Relaxed structures: P42/mnm GeO2(100) on P4/nmm PbBrF(001)

4 cells of GeO2(100) on 3 of PbBrF(001), with [001] along [110]; the film is strained by +2.7% and +0.6% in the plane and −1.7% along its normal. The learned potential PET-MAD placed the film on the substrate, for up to three pairs of terminations. DFT then relaxed up to 6 Å on each side of the interface, with the rest of the substrate held and the rest of the film rigid, and the same atoms of each slab alone.

The interface (18 Br, 18 F, 32 Ge, 64 O and 18 Pb atoms), relaxed in r2SCAN+rVV10:
150
Lattice="4.1742 4.1742 0 -8.3485 4.1742 0 0 0 53.76" pbc="T T F"
Br -6.257 4.18 6.73
Br -2.083 4.18 6.73
Br 2.092 4.18 6.73
Pb -0.005 2.081 8.006
Pb -4.179 6.255 8.006
Pb -0.005 6.255 8.006
F 0.002 0.003 9.47
F -2.082 2.089 9.468
F -4.172 4.177 9.47
F 0.002 4.177 9.47
F -6.256 6.263 9.468
F -2.082 6.263 9.468
Pb -6.261 4.176 10.927
Pb -2.087 4.176 10.927
Pb 2.087 4.176 10.927
Br -4.174 2.087 12.138
Br 0 2.087 12.138
Br -4.174 6.261 12.138
Br -6.261 4.174 14.399
Br -2.087 4.174 14.399
Br 2.087 4.174 14.399
Pb -4.174 2.087 15.591
Pb 0 2.087 15.591
Pb -4.174 6.261 15.591
F 0 0 17.043
F -2.087 2.087 17.043
F 2.087 2.087 17.043
F -4.174 4.174 17.043
F 0 4.174 17.043
F -2.087 6.261 17.043
Pb -6.261 4.174 18.496
Pb -2.087 4.174 18.496
Pb 2.087 4.174 18.496
Br -4.174 2.087 19.688
Br 0 2.087 19.688
Br -4.174 6.261 19.688
Br -6.261 4.174 21.948
Br -2.087 4.174 21.948
Br 2.087 4.174 21.948
Pb -4.175 2.088 23.121
Pb 0.004 2.083 23.141
Pb -4.177 6.263 23.145
F -2.101 2.103 24.592
F 2.086 2.095 24.56
F -4.154 4.157 24.591
F -0.014 4.189 24.591
F 4.169 4.175 24.556
F -2.07 6.241 24.593
Pb -6.25 4.16 26.033
Pb -2.087 4.172 26.011
Pb 2.089 4.175 26.013
Br 0.059 2.033 27.193
Br -4.223 6.306 27.184
Br -4.185 2.099 27.377
O -4.712 4.716 29.95
O -2.614 6.813 29.95
O -1.6 1.587 29.952
O 0.504 3.689 29.951
Ge -0.178 2.269 30.891
Ge -5.375 3.302 30.907
Ge 1.909 4.356 30.915
Ge -3.304 5.405 30.899
O -0.459 0.464 31.686
O 1.628 2.55 31.685
O -3.58 3.6 31.694
O -1.498 5.682 31.694
O -1.04 3.135 32.245
O -6.255 4.18 32.246
O -4.171 6.272 32.243
O 1.046 5.222 32.261
Ge -2.717 2.728 33.077
Ge -0.633 4.811 33.077
Ge -5.849 5.859 33.07
Ge -3.759 7.948 33.07
O 0.859 1.241 33.921
O -4.359 2.279 33.929
O 2.946 3.328 33.92
O -2.273 4.367 33.929
O -1.749 1.758 34.377
O 0.337 3.845 34.378
O -4.88 4.891 34.374
O -2.795 6.976 34.374
Ge -0.11 2.205 35.231
Ge -5.328 3.248 35.231
Ge 1.977 4.292 35.231
Ge -3.24 5.335 35.231
O -0.566 0.577 36.103
O 1.521 2.664 36.103
O -3.696 3.708 36.103
O -1.609 5.795 36.103
O -1.087 3.187 36.521
O -6.305 4.23 36.521
O 1 5.274 36.521
O -4.218 6.317 36.521
Ge -2.718 2.725 37.393
Ge -0.631 4.812 37.393
Ge -5.849 5.855 37.393
Ge -3.762 7.942 37.393
O 0.868 1.224 38.265
O -4.35 2.268 38.265
O 2.955 3.312 38.265
O -2.263 4.355 38.265
O -1.742 1.748 38.685
O 0.345 3.835 38.685
O -4.872 4.878 38.685
O -2.785 6.965 38.685
Ge -0.11 2.205 39.556
Ge -5.328 3.248 39.556
Ge 1.977 4.292 39.556
Ge -3.24 5.335 39.556
O -0.566 0.577 40.429
O 1.521 2.664 40.429
O -3.696 3.708 40.429
O -1.609 5.795 40.429
O -1.087 3.187 40.847
O -6.305 4.23 40.847
O 1 5.274 40.847
O -4.218 6.317 40.847
Ge -2.718 2.725 41.718
Ge -0.631 4.812 41.718
Ge -5.849 5.855 41.718
Ge -3.762 7.942 41.718
O 0.863 1.232 42.58
O -4.355 2.275 42.58
O 2.95 3.319 42.58
O -2.268 4.362 42.58
O -1.747 1.757 43.025
O 0.34 3.844 43.025
O -4.878 4.887 43.025
O -2.791 6.974 43.025
Ge -0.109 2.204 43.879
Ge -5.327 3.247 43.879
Ge 1.978 4.291 43.879
Ge -3.24 5.334 43.879
O -0.52 0.528 44.709
O 1.567 2.615 44.709
O -3.651 3.659 44.709
O -1.564 5.746 44.709
O -0.977 3.074 45.265
O -6.194 4.117 45.265
O 1.111 5.161 45.265
O -4.107 6.205 45.265
Ge -2.783 2.785 46.055
Ge -0.695 4.872 46.055
Ge -5.913 5.916 46.055
Ge -3.826 8.003 46.055
O 1.037 1.052 47.019
O -4.181 2.096 47.019
O 3.124 3.14 47.019
O -2.093 4.183 47.019

The strained slab of P42/mnm GeO2(100) alone (32 Ge and 64 O atoms), relaxed in r2SCAN+rVV10:
96
Lattice="4.1742 4.1742 0 -8.3485 4.1742 0 0 0 30.24" pbc="T T F"
O -1.577 1.582 6.575
O 0.51 3.669 6.576
O -4.707 4.714 6.576
O -2.619 6.8 6.575
Ge -0.179 2.272 7.54
Ge -5.396 3.315 7.54
Ge 1.908 4.359 7.54
Ge -3.309 5.402 7.539
O -0.46 0.474 8.331
O 1.627 2.56 8.33
O -3.591 3.603 8.331
O -1.504 5.69 8.331
O -1.048 3.144 8.887
O -6.264 4.188 8.887
O 1.039 5.231 8.887
O -4.178 6.275 8.885
Ge -2.724 2.733 9.716
Ge -0.637 4.821 9.716
Ge -5.854 5.865 9.716
Ge -3.767 7.952 9.715
O 0.856 1.242 10.57
O -4.362 2.287 10.569
O 2.943 3.331 10.569
O -2.276 4.372 10.569
O -1.753 1.763 11.016
O 0.334 3.849 11.017
O -4.883 4.893 11.016
O -2.796 6.981 11.016
Ge -0.115 2.211 11.876
Ge -5.333 3.255 11.876
Ge 1.972 4.298 11.876
Ge -3.246 5.342 11.876
O -0.571 0.584 12.749
O 1.516 2.671 12.749
O -3.702 3.714 12.749
O -1.615 5.801 12.749
O -1.093 3.193 13.167
O -6.31 4.237 13.167
O 0.995 5.28 13.167
O -4.223 6.324 13.167
Ge -2.724 2.731 14.039
Ge -0.637 4.818 14.039
Ge -5.855 5.862 14.039
Ge -3.767 7.949 14.039
O 0.862 1.231 14.911
O -4.356 2.275 14.911
O 2.949 3.318 14.911
O -2.268 4.362 14.911
O -1.747 1.754 15.331
O 0.34 3.841 15.331
O -4.878 4.885 15.331
O -2.791 6.972 15.331
Ge -0.115 2.211 16.202
Ge -5.333 3.255 16.202
Ge 1.972 4.298 16.202
Ge -3.246 5.342 16.202
O -0.571 0.584 17.075
O 1.516 2.671 17.075
O -3.702 3.714 17.075
O -1.615 5.801 17.075
O -1.093 3.193 17.492
O -6.31 4.237 17.492
O 0.995 5.28 17.492
O -4.223 6.324 17.492
Ge -2.724 2.731 18.364
Ge -0.637 4.818 18.364
Ge -5.855 5.862 18.364
Ge -3.767 7.949 18.364
O 0.858 1.238 19.225
O -4.36 2.282 19.225
O 2.945 3.325 19.225
O -2.273 4.369 19.225
O -1.753 1.763 19.671
O 0.334 3.85 19.671
O -4.884 4.894 19.671
O -2.797 6.981 19.671
Ge -0.114 2.21 20.525
Ge -5.332 3.254 20.525
Ge 1.973 4.297 20.525
Ge -3.245 5.341 20.525
O -0.526 0.534 21.355
O 1.561 2.622 21.355
O -3.656 3.665 21.355
O -1.569 5.752 21.355
O -0.982 3.08 21.91
O -6.2 4.124 21.91
O 1.105 5.168 21.91
O -4.113 6.211 21.91
Ge -2.788 2.792 22.701
Ge -0.701 4.879 22.701
Ge -5.919 5.923 22.701
Ge -3.832 8.01 22.701
O 1.032 1.059 23.665
O -4.186 2.102 23.665
O 3.119 3.146 23.665
O -2.099 4.19 23.665
